Relaxed point defects in MoN2 (P-6m2)

Each is one defect in a periodic cell, named by the atoms that it adds and removes. Nearby atoms may have rearranged, and its site needn't be the most stable one. Unless it was free, the lattice is the bulk crystal's, which may come from another functional.

One N vacancy (Mo24N47, charge +1), loosely relaxed in r2SCAN:
71
Lattice="5.8117 0 -7.7522 -2.9058 5.0331 -7.7522 2.9058 5.0331 7.7522" pbc="T T T"
Mo 2.908 5.029 -15.447
Mo 2.907 5.062 -11.681
Mo 0.002 5.035 -11.622
N 1.46 4.209 -10.396
N 4.348 4.196 -10.388
N 2.906 6.711 -10.419
N 1.45 4.205 -9.001
N 4.349 4.166 -8.995
N 2.904 6.712 -9.021
Mo 1.451 2.522 -7.751
Mo 2.9 5.044 -7.765
Mo 4.359 7.54 -7.764
Mo 1.467 7.551 -7.761
Mo 4.363 2.522 -7.686
Mo -0.009 5.039 -7.748
N 2.875 1.682 -6.503
N -1.444 4.165 -6.505
N 1.444 4.201 -6.51
N 4.342 4.221 -6.512
N 0.026 6.712 -6.511
N 2.905 6.712 -6.512
N 5.807 6.7 -6.509
N 4.345 9.2 -6.509
N 5.816 1.672 -5.304
N 2.889 1.68 -5.117
N -1.448 4.177 -5.118
N 1.446 4.194 -5.114
N 4.347 4.208 -5.124
N 0.014 6.712 -5.124
N 2.906 6.713 -5.115
N 5.812 6.707 -5.114
N 4.353 9.214 -5.122
Mo -1.445 2.509 -3.862
Mo 1.446 2.517 -3.864
Mo 4.385 2.51 -3.93
Mo 0.001 5.028 -3.871
Mo 2.906 5.029 -3.874
Mo 5.817 5.031 -3.875
Mo 1.454 7.557 -3.874
Mo 4.367 7.551 -3.872
N -0.001 1.675 -2.597
N 2.911 1.688 -2.634
N 1.453 4.183 -2.618
N 4.364 4.183 -2.644
N 7.267 4.18 -2.637
N -0.013 6.712 -2.646
N 2.904 6.713 -2.636
N 5.819 6.713 -2.62
N 1.448 9.234 -2.62
N -0.004 6.702 -1.25
N -0.006 1.673 -1.184
N 2.884 1.697 -1.24
N 1.463 4.162 -1.229
N 4.366 4.193 -1.248
N 7.293 4.199 -1.245
N 2.905 6.711 -1.244
N 5.838 6.732 -1.231
N 1.42 9.237 -1.232
Mo 0.004 5.021 0.005
Mo 2.92 5.041 0.002
Mo 5.828 5.039 0.006
Mo 1.455 7.536 0.002
Mo 1.446 2.514 0.063
N 1.469 4.216 1.246
N 4.371 4.199 1.242
N 2.907 6.711 1.245
N 1.465 4.205 2.634
N 4.363 4.2 2.637
N 2.905 6.709 2.642
Mo 1.433 2.498 3.818
Mo 2.911 5.037 3.89

One N vacancy (Mo24N47, charge -1), loosely relaxed in r2SCAN:
71
Lattice="5.8117 0 -7.7522 -2.9058 5.0331 -7.7522 2.9058 5.0331 7.7522" pbc="T T T"
Mo 2.909 5.066 -11.632
Mo 4.338 7.534 -11.631
N 1.455 4.202 -10.39
N 4.35 4.193 -10.389
N 2.905 6.711 -10.365
N 1.441 4.201 -8.995
N 4.343 4.163 -8.995
N 2.903 6.709 -8.978
Mo 1.451 2.526 -7.757
Mo 4.396 2.5 -7.755
Mo -0.014 5.043 -7.75
Mo 2.896 5.029 -7.749
Mo 4.369 7.543 -7.749
N 2.924 1.681 -6.51
N -1.466 4.205 -6.509
N 1.439 4.198 -6.513
N 4.363 4.181 -6.507
N -0.02 6.712 -6.508
N 2.907 6.71 -6.507
N 5.81 6.699 -6.511
N 4.371 9.245 -6.505
N 2.916 1.68 -5.125
N 5.819 1.675 -5.086
N -1.46 4.2 -5.122
N 1.447 4.193 -5.117
N 4.36 4.188 -5.12
N -0.011 6.713 -5.121
N 2.906 6.709 -5.115
N 5.809 6.707 -5.117
N 4.365 9.235 -5.119
Mo 2.908 0.003 -3.877
Mo 1.454 2.515 -3.882
Mo 4.392 2.505 -3.881
Mo 0.002 5.03 -3.875
Mo 2.905 5.031 -3.875
Mo 5.818 5.033 -3.876
Mo 1.456 7.551 -3.876
Mo 4.363 7.55 -3.875
N -0.001 1.678 -2.653
N 2.909 1.688 -2.639
N 1.452 4.184 -2.632
N 4.364 4.186 -2.639
N 7.272 4.185 -2.637
N -0.009 6.711 -2.638
N 2.904 6.71 -2.637
N 5.814 6.714 -2.632
N 1.45 9.23 -2.634
N -0.002 1.677 -1.245
N 2.888 1.708 -1.242
N 1.468 4.157 -1.241
N 4.372 4.198 -1.243
N 7.299 4.197 -1.244
N -0.005 6.698 -1.242
N 2.904 6.709 -1.243
N 5.832 6.74 -1.241
N 1.42 9.233 -1.243
Mo 0.002 0.04 -0.003
Mo 1.418 2.497 -0.003
Mo 4.365 2.526 0.001
Mo 0.003 5.015 0.004
Mo 2.922 5.031 -0.005
Mo 5.83 5.04 0
Mo 1.448 7.541 -0.004
N 1.446 4.179 1.243
N 4.372 4.202 1.239
N 2.902 6.71 1.236
N 1.452 4.184 2.63
N 4.364 4.196 2.634
N 2.901 6.709 2.626
Mo 2.913 5.034 3.869
Mo 1.454 7.547 3.87

One N vacancy (Mo24N47, charge -3), loosely relaxed in r2SCAN:
71
Lattice="5.8117 0 -7.7522 -2.9058 5.0331 -7.7522 2.9058 5.0331 7.7522" pbc="T T T"
Mo 2.913 5.066 -11.622
Mo 4.34 7.533 -11.621
N 1.46 4.199 -10.39
N 4.349 4.196 -10.388
N 2.909 6.712 -10.359
N 1.449 4.195 -8.995
N 4.36 4.191 -8.999
N 2.911 6.711 -8.973
Mo 4.333 2.457 -7.793
Mo -0.002 5.045 -7.754
Mo 2.909 5.027 -7.751
Mo 5.822 0.129 -7.7
Mo 1.465 7.55 -7.749
Mo 4.372 7.551 -7.744
N 2.927 1.671 -6.503
N -1.472 4.222 -6.501
N 1.448 4.193 -6.518
N 4.361 4.154 -6.521
N -0.021 6.705 -6.496
N 2.912 6.709 -6.504
N 5.811 6.695 -6.518
N 4.374 9.261 -6.499
N 2.908 1.671 -5.115
N 5.82 1.672 -5.072
N -1.455 4.203 -5.117
N 1.45 4.195 -5.122
N 4.357 4.176 -5.129
N -0.001 6.708 -5.106
N 2.902 6.71 -5.113
N 5.806 6.707 -5.123
N 4.362 9.238 -5.116
Mo 1.458 2.515 -3.884
Mo 4.395 2.5 -3.882
Mo 0.004 5.027 -3.875
Mo 2.906 5.026 -3.877
Mo 5.817 5.029 -3.886
Mo 1.455 7.554 -3.867
Mo 4.358 7.55 -3.882
Mo 2.904 10.062 -3.873
N -0.001 1.681 -2.657
N 5.794 6.712 -2.653
N 2.923 1.682 -2.649
N 1.455 4.194 -2.634
N 4.359 4.184 -2.644
N 7.268 4.194 -2.626
N -0.005 6.709 -2.63
N 2.904 6.709 -2.636
N 1.449 9.236 -2.621
N -0.001 1.72 -1.254
N 2.919 1.696 -1.261
N 5.795 6.723 -1.264
N 1.457 4.183 -1.248
N 4.364 4.192 -1.247
N 7.3 4.215 -1.231
N -0.004 6.702 -1.234
N 2.896 6.708 -1.242
N 1.409 9.253 -1.229
Mo 1.477 2.464 -0.034
Mo 0.008 4.998 -0.004
Mo 2.912 5.027 -0.007
Mo 5.815 5.045 -0.006
Mo 1.444 7.549 0.001
Mo 4.351 7.546 -0.006
N 1.453 4.156 1.237
N 4.364 4.198 1.238
N 2.897 6.708 1.239
N 1.457 4.177 2.628
N 4.357 4.196 2.635
N 2.902 6.708 2.627
Mo 2.91 5.03 3.875
Mo 1.452 7.548 3.867

One N vacancy (Mo24N47, charge -2, atomic moments summing to 0.9 μB), relaxed in r2SCAN:
71
Lattice="5.8117 0 -7.7522 -2.9058 5.0331 -7.7522 2.9058 5.0331 7.7522" pbc="T T T"
Mo 0.003 5.032 -11.626
Mo 2.913 5.063 -11.625
Mo 4.343 7.533 -11.624
N 1.46 4.196 -10.388
N 4.354 4.195 -10.388
N 2.91 6.709 -10.36
N 1.448 4.194 -8.993
N 4.36 4.185 -8.995
N 2.911 6.707 -8.973
Mo 4.361 2.479 -7.775
Mo -0.005 5.037 -7.749
Mo 2.906 5.026 -7.748
Mo 1.465 7.55 -7.748
Mo 4.374 7.545 -7.744
N 2.924 1.67 -6.504
N -1.465 4.21 -6.503
N 1.446 4.192 -6.512
N 4.365 4.167 -6.512
N -0.014 6.703 -6.5
N 2.913 6.706 -6.504
N 5.814 6.697 -6.511
N 4.375 9.248 -6.501
N 2.914 1.672 -5.118
N 5.822 1.67 -5.071
N -1.454 4.199 -5.117
N 1.451 4.191 -5.116
N 4.36 4.179 -5.123
N -0.002 6.708 -5.112
N 2.908 6.706 -5.113
N 5.811 6.704 -5.116
N 4.366 9.233 -5.115
Mo 1.457 2.513 -3.881
Mo 4.395 2.5 -3.879
Mo 0.006 5.029 -3.874
Mo 2.909 5.027 -3.874
Mo 5.82 5.027 -3.879
Mo 1.46 7.549 -3.87
Mo 4.363 7.547 -3.876
N 0.002 1.677 -2.652
N 2.918 1.682 -2.644
N 1.456 4.189 -2.633
N 4.365 4.181 -2.64
N 7.273 4.187 -2.63
N -0.004 6.709 -2.632
N 2.907 6.707 -2.634
N 5.807 6.709 -2.641
N 1.452 9.23 -2.627
N 2.91 1.693 -1.25
N 5.813 6.721 -1.25
N 0.002 1.696 -1.244
N 1.46 4.178 -1.243
N 4.371 4.191 -1.243
N 7.301 4.203 -1.235
N -0.001 6.7 -1.237
N 2.903 6.706 -1.24
N 1.419 9.24 -1.234
Mo 0.008 0.073 0.022
Mo 1.46 2.48 -0.021
Mo 0.008 5.01 0.001
Mo 2.92 5.028 -0.004
Mo 5.825 5.035 0
Mo 1.448 7.543 0.001
Mo 4.356 7.548 -0.003
N 1.452 4.166 1.24
N 4.37 4.196 1.241
N 2.902 6.706 1.24
N 1.458 4.178 2.63
N 4.363 4.192 2.637
N 2.904 6.706 2.629
Mo 2.915 5.03 3.874
Mo 1.457 7.546 3.872

One N vacancy (Mo24N47, atomic moments summing to 0.9 μB), loosely relaxed in r2SCAN:
71
Lattice="5.8117 0 -7.7522 -2.9058 5.0331 -7.7522 2.9058 5.0331 7.7522" pbc="T T T"
Mo 2.908 5.059 -11.651
N 1.455 4.204 -10.393
N 4.351 4.194 -10.39
N 2.905 6.71 -10.389
N 1.444 4.204 -8.998
N 4.346 4.166 -8.997
N 2.903 6.71 -8.997
Mo 1.452 2.526 -7.755
Mo 2.899 5.034 -7.754
Mo 4.364 7.543 -7.754
Mo 5.815 0.017 -7.733
Mo 4.376 2.51 -7.732
Mo -0.013 5.041 -7.749
N 2.903 1.681 -6.507
N -1.457 4.187 -6.507
N 1.44 4.199 -6.512
N 4.355 4.197 -6.509
N 0 6.712 -6.509
N 2.906 6.711 -6.511
N 5.809 6.7 -6.511
N 4.36 9.225 -6.507
N 5.819 1.674 -5.159
N 2.904 1.68 -5.122
N -1.455 4.19 -5.119
N 1.447 4.192 -5.116
N 4.354 4.196 -5.121
N -0.001 6.714 -5.122
N 2.905 6.711 -5.117
N 5.81 6.708 -5.116
N 4.36 9.226 -5.12
Mo 2.906 0.002 -3.875
Mo 1.452 2.516 -3.874
Mo 4.386 2.509 -3.899
Mo 7.247 2.502 -3.898
Mo 0.003 5.03 -3.874
Mo 2.905 5.031 -3.874
Mo 5.817 5.034 -3.876
Mo 1.457 7.551 -3.875
Mo 4.364 7.551 -3.874
N 0 1.677 -2.629
N 2.909 1.686 -2.638
N 1.452 4.184 -2.628
N 4.364 4.186 -2.641
N 7.269 4.185 -2.638
N -0.01 6.711 -2.641
N 2.905 6.712 -2.635
N 5.815 6.714 -2.629
N 1.449 9.231 -2.629
N -0.002 1.676 -1.218
N 2.887 1.701 -1.243
N 1.465 4.161 -1.238
N 4.37 4.196 -1.246
N 7.296 4.198 -1.246
N -0.004 6.7 -1.245
N 2.905 6.71 -1.243
N 5.832 6.735 -1.239
N 1.42 9.234 -1.24
Mo 1.438 2.51 0.023
Mo 4.367 2.524 -0.002
Mo 0.002 5.019 0.004
Mo 2.92 5.034 -0.002
Mo 5.829 5.038 0.002
Mo 1.45 7.54 -0.002
N 1.455 4.196 1.245
N 4.371 4.201 1.24
N 2.905 6.71 1.239
N 1.457 4.193 2.633
N 4.362 4.197 2.635
N 2.904 6.709 2.632
Mo 2.913 5.037 3.878
Mo 1.456 7.544 3.878

One N vacancy (Mo24N47, charge +1), loosely relaxed in HSE06:
71
Lattice="5.8117 0 -7.7522 -2.9058 5.0331 -7.7522 2.9058 5.0331 7.7522" pbc="T T T"
Mo 2.91 5.016 -15.464
Mo 2.904 5.05 -11.67
N 1.455 4.206 -10.398
N 4.352 4.194 -10.392
N 2.906 6.709 -10.417
N 1.448 4.205 -8.997
N 4.346 4.169 -8.994
N 2.904 6.711 -9.015
Mo 1.451 2.524 -7.752
Mo 2.899 5.042 -7.759
Mo 4.36 7.54 -7.761
Mo 1.466 7.553 -7.757
Mo 4.349 2.527 -7.707
Mo -0.009 5.039 -7.749
N 2.878 1.682 -6.508
N -1.445 4.167 -6.508
N 1.442 4.2 -6.512
N 4.344 4.217 -6.514
N 0.022 6.713 -6.514
N 2.905 6.712 -6.516
N 5.809 6.698 -6.513
N 4.347 9.202 -6.514
N 5.818 1.673 -5.246
N 2.894 1.681 -5.116
N -1.451 4.181 -5.115
N 1.448 4.192 -5.112
N 4.348 4.204 -5.121
N 0.008 6.714 -5.122
N 2.905 6.713 -5.115
N 5.812 6.707 -5.113
N 4.355 9.217 -5.121
Mo 2.903 0.001 -3.874
Mo -1.449 2.51 -3.865
Mo 1.45 2.515 -3.864
Mo 4.38 2.513 -3.918
Mo 0.007 5.028 -3.873
Mo 2.905 5.032 -3.873
Mo 5.815 5.035 -3.876
Mo 1.454 7.552 -3.873
Mo 4.367 7.55 -3.874
N -0.002 1.676 -2.598
N 2.909 1.684 -2.638
N 1.454 4.184 -2.624
N 4.365 4.186 -2.646
N 7.268 4.186 -2.64
N -0.01 6.709 -2.648
N 2.906 6.713 -2.638
N 5.818 6.714 -2.626
N 1.447 9.233 -2.626
N -0.003 1.674 -1.179
N 2.889 1.697 -1.24
N 1.466 4.166 -1.23
N 4.367 4.193 -1.245
N 7.293 4.197 -1.244
N -0.004 6.701 -1.247
N 2.905 6.711 -1.24
N 5.832 6.734 -1.232
N 1.421 9.233 -1.233
Mo 1.466 2.525 0.046
Mo 0.002 5.021 0.002
Mo 2.92 5.039 0.001
Mo 5.827 5.039 0.004
Mo 1.452 7.539 -0.001
N 1.467 4.215 1.242
N 4.371 4.2 1.24
N 2.906 6.711 1.241
N 1.464 4.201 2.636
N 4.362 4.198 2.64
N 2.905 6.71 2.643
Mo 1.44 2.506 3.833
Mo 2.912 5.039 3.888

One N vacancy (Mo24N47, atomic moments summing to 0.9 μB), loosely relaxed in HSE06:
71
Lattice="5.8117 0 -7.7522 -2.9058 5.0331 -7.7522 2.9058 5.0331 7.7522" pbc="T T T"
Mo 2.906 5.055 -11.64
N 1.452 4.201 -10.393
N 4.352 4.193 -10.393
N 2.906 6.71 -10.383
N 1.442 4.202 -8.993
N 4.344 4.167 -8.996
N 2.904 6.71 -8.989
Mo 1.451 2.525 -7.753
Mo 2.899 5.034 -7.753
Mo 4.363 7.542 -7.752
Mo 4.363 2.518 -7.746
Mo -2.902 5.036 -7.747
Mo -0.014 5.042 -7.748
N 2.904 1.682 -6.512
N -1.459 4.188 -6.511
N 1.44 4.2 -6.514
N 4.354 4.195 -6.512
N -0.003 6.715 -6.513
N 2.906 6.71 -6.512
N 5.81 6.697 -6.514
N 4.363 9.226 -6.511
N 2.909 1.682 -5.12
N 5.819 1.673 -5.112
N -1.46 4.194 -5.118
N 1.447 4.193 -5.114
N 4.356 4.192 -5.119
N -0.005 6.716 -5.12
N 2.905 6.71 -5.114
N 5.81 6.706 -5.115
N 4.364 9.229 -5.119
Mo 2.907 0.003 -3.877
Mo 1.453 2.516 -3.876
Mo 4.384 2.511 -3.89
Mo 7.251 2.504 -3.889
Mo 0.003 5.031 -3.877
Mo 2.907 5.031 -3.875
Mo 5.817 5.032 -3.878
Mo 4.364 7.55 -3.877
Mo 1.456 7.551 -3.875
N -0.001 1.677 -2.63
N 2.908 1.686 -2.641
N 1.453 4.186 -2.634
N 4.365 4.188 -2.641
N 7.271 4.187 -2.64
N -0.007 6.709 -2.641
N 2.906 6.711 -2.639
N 5.814 6.713 -2.635
N 1.449 9.231 -2.635
N -0.003 1.676 -1.216
N 2.889 1.703 -1.242
N 1.469 4.164 -1.24
N 4.37 4.197 -1.241
N 7.297 4.195 -1.245
N -0.004 6.699 -1.24
N 2.905 6.71 -1.241
N 5.828 6.737 -1.241
N 1.421 9.231 -1.242
Mo 1.449 2.517 0.009
Mo 4.369 2.524 0.001
Mo 0.002 5.015 0.003
Mo 2.92 5.036 -0.001
Mo 5.831 5.04 0.003
Mo 1.451 7.541 -0.003
N 1.456 4.194 1.24
N 4.372 4.202 1.238
N 2.904 6.711 1.237
N 1.457 4.188 2.634
N 4.364 4.196 2.637
N 2.904 6.71 2.634
Mo 2.913 5.036 3.873
Mo 1.455 7.546 3.875

One N vacancy (Mo24N47, charge -1), loosely relaxed in HSE06:
71
Lattice="5.8117 0 -7.7522 -2.9058 5.0331 -7.7522 2.9058 5.0331 7.7522" pbc="T T T"
Mo 2.907 5.061 -11.621
Mo 4.341 7.536 -11.621
N 1.452 4.199 -10.39
N 4.35 4.191 -10.393
N 2.905 6.711 -10.359
N 1.439 4.199 -8.99
N 4.342 4.163 -8.995
N 2.903 6.709 -8.97
Mo 1.451 2.524 -7.755
Mo 4.387 2.503 -7.766
Mo -0.017 5.044 -7.748
Mo 2.898 5.029 -7.748
Mo 4.367 7.544 -7.746
N 2.926 1.681 -6.514
N -1.468 4.207 -6.512
N 1.438 4.198 -6.516
N 4.364 4.178 -6.51
N -0.023 6.715 -6.512
N 2.907 6.709 -6.509
N 5.811 6.697 -6.515
N 4.374 9.246 -6.509
N 2.919 1.681 -5.124
N -1.464 4.203 -5.121
N 1.446 4.194 -5.116
N 4.361 4.183 -5.118
N -0.015 6.715 -5.119
N 2.905 6.709 -5.113
N 5.809 6.704 -5.116
N 4.368 9.238 -5.118
N 5.819 1.674 -5.041
Mo 2.911 0.005 -3.879
Mo 1.454 2.518 -3.885
Mo 4.389 2.507 -3.871
Mo 0 5.031 -3.878
Mo 2.907 5.03 -3.876
Mo 5.817 5.03 -3.879
Mo 4.364 7.549 -3.878
Mo 1.456 7.551 -3.876
N -0.001 1.678 -2.656
N 2.907 1.689 -2.642
N 1.452 4.186 -2.639
N 4.364 4.188 -2.638
N 7.273 4.187 -2.64
N -0.007 6.71 -2.637
N 2.905 6.71 -2.64
N 5.814 6.714 -2.639
N 1.45 9.231 -2.641
N -0.002 1.677 -1.245
N 2.889 1.709 -1.242
N 1.47 4.16 -1.243
N 4.371 4.199 -1.238
N 7.3 4.195 -1.243
N -0.004 6.698 -1.237
N 2.905 6.709 -1.242
N 5.83 6.741 -1.243
N 1.421 9.232 -1.246
Mo 0.004 0.031 -0.014
Mo 1.425 2.504 -0.013
Mo 4.366 2.526 0.005
Mo 0.001 5.011 0.003
Mo 2.921 5.033 -0.003
Mo 5.832 5.04 0.001
Mo 1.449 7.542 -0.005
N 1.444 4.178 1.239
N 4.373 4.202 1.236
N 2.902 6.712 1.233
N 1.451 4.18 2.631
N 4.365 4.196 2.636
N 2.902 6.71 2.628
Mo 2.914 5.033 3.863
Mo 1.452 7.548 3.865

One N vacancy (Mo24N47, charge -2, atomic moments summing to 0.9 μB), loosely relaxed in HSE06:
71
Lattice="5.8117 0 -7.7522 -2.9058 5.0331 -7.7522 2.9058 5.0331 7.7522" pbc="T T T"
Mo 0.007 5.033 -11.627
Mo 2.912 5.06 -11.615
Mo 4.344 7.535 -11.619
N 1.458 4.194 -10.388
N 4.357 4.196 -10.39
N 2.911 6.709 -10.355
N 1.448 4.191 -8.988
N 4.363 4.191 -8.993
N 2.911 6.707 -8.967
Mo 4.348 2.485 -7.785
Mo -0.005 5.037 -7.747
Mo 2.907 5.027 -7.747
Mo 1.466 7.548 -7.745
Mo 4.373 7.545 -7.742
N 2.924 1.669 -6.507
N -1.465 4.21 -6.508
N 1.447 4.191 -6.515
N 4.364 4.167 -6.516
N -0.014 6.706 -6.504
N 2.913 6.705 -6.505
N 5.815 6.699 -6.512
N 4.377 9.247 -6.504
N 2.917 1.673 -5.116
N -1.458 4.202 -5.115
N 1.451 4.192 -5.115
N 4.36 4.176 -5.121
N -0.006 6.71 -5.111
N 2.908 6.706 -5.11
N 5.812 6.703 -5.113
N 4.369 9.235 -5.113
N 5.821 1.669 -5.034
Mo 1.456 2.515 -3.882
Mo 4.394 2.501 -3.872
Mo 0.006 5.032 -3.877
Mo 2.908 5.026 -3.875
Mo 5.818 5.023 -3.882
Mo 1.458 7.549 -3.871
Mo 4.365 7.545 -3.876
N 0 1.678 -2.653
N 2.918 1.682 -2.646
N 1.454 4.193 -2.638
N 4.364 4.182 -2.639
N 7.274 4.187 -2.635
N -0.003 6.71 -2.633
N 2.907 6.707 -2.637
N 5.807 6.705 -2.646
N 1.454 9.231 -2.634
N 5.809 6.714 -1.251
N 0.001 1.697 -1.241
N 2.914 1.687 -1.249
N 1.457 4.189 -1.244
N 4.368 4.191 -1.238
N 7.298 4.199 -1.236
N -0.001 6.703 -1.233
N 2.904 6.706 -1.239
N 1.427 9.236 -1.237
Mo 0.008 0.055 0.003
Mo 1.47 2.488 -0.033
Mo 0.007 5.015 0.001
Mo 2.919 5.03 -0.002
Mo 5.826 5.03 0.002
Mo 1.449 7.543 0
Mo 4.356 7.545 -0.001
N 1.452 4.168 1.235
N 4.37 4.195 1.239
N 2.902 6.707 1.238
N 1.458 4.175 2.631
N 4.365 4.192 2.639
N 2.904 6.707 2.632
Mo 2.916 5.03 3.87
Mo 1.454 7.548 3.869

One N vacancy (Mo24N47, charge -3), loosely relaxed in HSE06:
71
Lattice="5.8117 0 -7.7522 -2.9058 5.0331 -7.7522 2.9058 5.0331 7.7522" pbc="T T T"
Mo 0.001 5.032 -11.627
Mo 2.912 5.062 -11.613
Mo 4.342 7.537 -11.614
N 1.457 4.196 -10.39
N 4.351 4.199 -10.39
N 2.908 6.713 -10.355
N 1.448 4.193 -8.99
N 4.364 4.199 -8.996
N 2.911 6.71 -8.967
Mo 4.316 2.46 -7.809
Mo -0.002 5.048 -7.751
Mo 2.908 5.027 -7.75
Mo 1.464 7.546 -7.745
Mo 4.373 7.552 -7.742
N 2.926 1.67 -6.504
N -1.47 4.223 -6.505
N 1.447 4.193 -6.52
N 4.359 4.153 -6.527
N -0.02 6.706 -6.495
N 2.912 6.708 -6.506
N 5.812 6.696 -6.519
N 4.378 9.261 -6.504
N 2.91 1.672 -5.112
N -1.455 4.207 -5.115
N 1.449 4.196 -5.12
N 4.356 4.172 -5.13
N -0.003 6.709 -5.102
N 2.903 6.709 -5.111
N 5.806 6.704 -5.12
N 4.364 9.241 -5.115
N 5.82 1.669 -5.033
Mo 1.455 2.518 -3.887
Mo 4.393 2.503 -3.876
Mo 0.004 5.032 -3.875
Mo 2.905 5.026 -3.878
Mo 5.815 5.023 -3.888
Mo 4.359 7.55 -3.884
Mo 1.456 7.553 -3.867
N -0.002 1.682 -2.658
N 2.923 1.683 -2.655
N 5.792 6.708 -2.661
N 1.454 4.197 -2.638
N 4.359 4.184 -2.643
N 7.27 4.194 -2.628
N -0.004 6.711 -2.63
N 2.904 6.708 -2.639
N 1.449 9.237 -2.628
N -0.004 1.725 -1.253
N 2.922 1.692 -1.263
N 5.787 6.713 -1.269
N 1.454 4.192 -1.247
N 4.363 4.191 -1.241
N 7.299 4.213 -1.228
N -0.003 6.705 -1.23
N 2.897 6.707 -1.24
N 1.413 9.251 -1.23
Mo 0.018 0.12 0.038
Mo 1.491 2.462 -0.045
Mo 0.007 5.003 -0.005
Mo 2.912 5.027 -0.005
Mo 5.817 5.045 -0.005
Mo 1.443 7.549 0
Mo 4.35 7.542 -0.004
N 1.454 4.155 1.231
N 4.365 4.197 1.236
N 2.896 6.707 1.237
N 1.457 4.173 2.629
N 4.36 4.195 2.637
N 2.901 6.708 2.63
Mo 2.911 5.031 3.871
Mo 1.451 7.55 3.864

One interstitial N atom (Mo24N49, charge -3), loosely relaxed in r2SCAN:
73
Lattice="5.8117 0 -7.7522 -2.9058 5.0331 -7.7522 2.9058 5.0331 7.7522" pbc="T T T"
Mo 2.893 5.021 -15.364
N 2.877 5.006 -13.568
Mo 2.924 5.03 -11.769
N 1.451 4.186 -10.43
N 4.398 4.193 -10.419
N 2.901 6.739 -10.415
N 1.459 4.185 -9.043
N 4.375 4.206 -9.041
N 2.89 6.707 -9.037
Mo 4.357 2.557 -7.759
Mo 0.057 5.016 -7.757
Mo 2.913 5.018 -7.786
Mo 1.441 7.537 -7.759
Mo 4.317 7.511 -7.76
N 2.908 1.686 -6.51
N 5.816 2.104 -6.46
N -1.059 3.986 -6.458
N 1.524 4.188 -6.517
N 4.349 4.246 -6.517
N 0.007 6.713 -6.506
N 2.87 6.657 -6.517
N 5.81 6.714 -6.506
N 3.95 8.998 -6.46
N 5.817 2.102 -5.172
N -1.073 3.992 -5.166
N 3.923 8.988 -5.188
N 2.903 1.679 -5.127
N 1.519 4.183 -5.134
N 4.352 4.243 -5.133
N 0.003 6.721 -5.119
N 2.869 6.659 -5.131
N 5.817 6.716 -5.127
Mo 1.474 2.505 -3.871
Mo 4.35 2.547 -3.885
Mo 0.067 5.023 -3.88
Mo 2.913 5.021 -3.88
Mo 5.817 5.049 -3.871
Mo 1.444 7.542 -3.866
Mo 4.328 7.515 -3.886
N 0.015 1.677 -2.594
N 2.911 1.679 -2.63
N 1.472 4.191 -2.625
N 4.352 4.202 -2.631
N 7.251 4.21 -2.592
N 0.005 6.72 -2.628
N 2.899 6.699 -2.628
N 5.811 6.72 -2.634
N 1.449 9.218 -2.588
N 4.338 4.191 -1.254
N 2.915 6.7 -1.251
N 5.813 6.716 -1.251
N 0.012 1.704 -1.216
N 2.907 1.679 -1.249
N 1.457 4.203 -1.247
N 7.233 4.192 -1.213
N 0.005 6.722 -1.244
N 1.467 9.214 -1.204
Mo 1.472 2.545 0.005
Mo 2.9 5.027 0.001
Mo 5.751 5.018 -0.002
Mo 0.005 5.05 -0.009
Mo 1.491 7.514 0.01
Mo 4.379 7.542 -0.013
N 1.466 4.245 1.254
N 4.291 4.186 1.253
N 2.945 6.668 1.252
N 1.468 4.25 2.637
N 4.282 4.19 2.638
N 2.943 6.666 2.639
Mo 1.465 2.561 3.881
Mo 2.903 5.028 3.907
Mo 5.756 5.014 3.878
Mo 1.495 7.518 3.877

One interstitial N atom (Mo24N49, charge -1), loosely relaxed in r2SCAN:
73
Lattice="5.8117 0 -7.7522 -2.9058 5.0331 -7.7522 2.9058 5.0331 7.7522" pbc="T T T"
N 3.646 6.299 -12.786
Mo 3.013 4.93 -11.585
Mo 0.035 5.035 -11.635
N 4.413 4.148 -10.394
N 1.463 4.175 -10.378
N 2.948 6.692 -10.408
N 1.434 4.196 -8.991
N 4.367 4.227 -9.016
N 2.912 6.719 -9.012
Mo 4.255 2.566 -7.867
Mo 2.907 5.055 -7.766
Mo 1.471 7.548 -7.759
Mo 4.371 7.547 -7.752
Mo 0 5.034 -7.739
N 5.578 1.803 -6.743
N 2.869 1.678 -6.532
N -1.44 4.158 -6.498
N 1.456 4.197 -6.518
N 4.337 4.214 -6.535
N 0.041 6.717 -6.496
N 2.919 6.712 -6.516
N 5.823 6.694 -6.514
N 4.382 9.223 -6.502
N 5.446 1.885 -5.444
N 2.865 1.67 -5.138
N -1.387 4.061 -5.116
N 1.478 4.182 -5.125
N 4.343 4.224 -5.143
N 0.162 6.72 -5.113
N 2.946 6.705 -5.128
N 5.828 6.672 -5.121
N 4.402 9.212 -5.108
Mo 1.473 2.5 -3.884
Mo 4.329 2.533 -3.913
Mo 0.064 5.006 -3.876
Mo 2.934 5.027 -3.882
Mo 5.829 4.994 -3.894
Mo 1.536 7.547 -3.869
Mo 4.381 7.528 -3.88
Mo -1.298 7.512 -3.816
N 0.025 1.651 -2.655
N 5.804 6.668 -2.664
N 2.921 1.678 -2.633
N 1.485 4.179 -2.64
N 4.368 4.183 -2.639
N 7.293 4.19 -2.629
N 0.091 6.694 -2.606
N 2.946 6.693 -2.629
N 1.492 9.231 -2.627
N -0.023 1.684 -1.278
N 5.756 6.685 -1.28
N 2.913 1.671 -1.237
N 1.471 4.18 -1.249
N 4.368 4.186 -1.249
N 7.278 4.192 -1.245
N 0.038 6.701 -1.221
N 2.908 6.695 -1.24
N 1.464 9.226 -1.232
Mo 1.447 2.529 -0.024
Mo 0.023 5.025 0.001
Mo 2.917 5.019 0.001
Mo 5.818 5.023 -0.004
Mo 8.7 5.032 -0.026
Mo 1.47 7.54 0.007
Mo 4.342 7.542 -0.009
N 4.376 4.186 1.238
N 2.914 6.693 1.243
N 1.469 4.162 1.255
N 1.491 4.148 2.649
N 4.398 4.187 2.635
N 2.932 6.674 2.629
Mo 2.946 5.016 3.877
Mo 1.491 7.484 3.867
